Relaxed crystal structures

ZnGaPS (R3m), relaxed in r2SCAN+rVV10:
{"group": "R3m", "cell": {"a": 3.82, "c": 37.516}, "sites": [["Ga", "3a", 0, 0, 0.25], ["S", "3a", 0, 0, 0.3125], ["Ga", "3a", 0, 0, 0.4997], ["P", "3a", 0, 0, 0.5636], ["Zn", "3a", 0, 0, 0.7507], ["P", "3a", 0, 0, 0.8128], ["Zn", "3a", 0, 0, 0.0008], ["S", "3a", 0, 0, 0.0615]]}
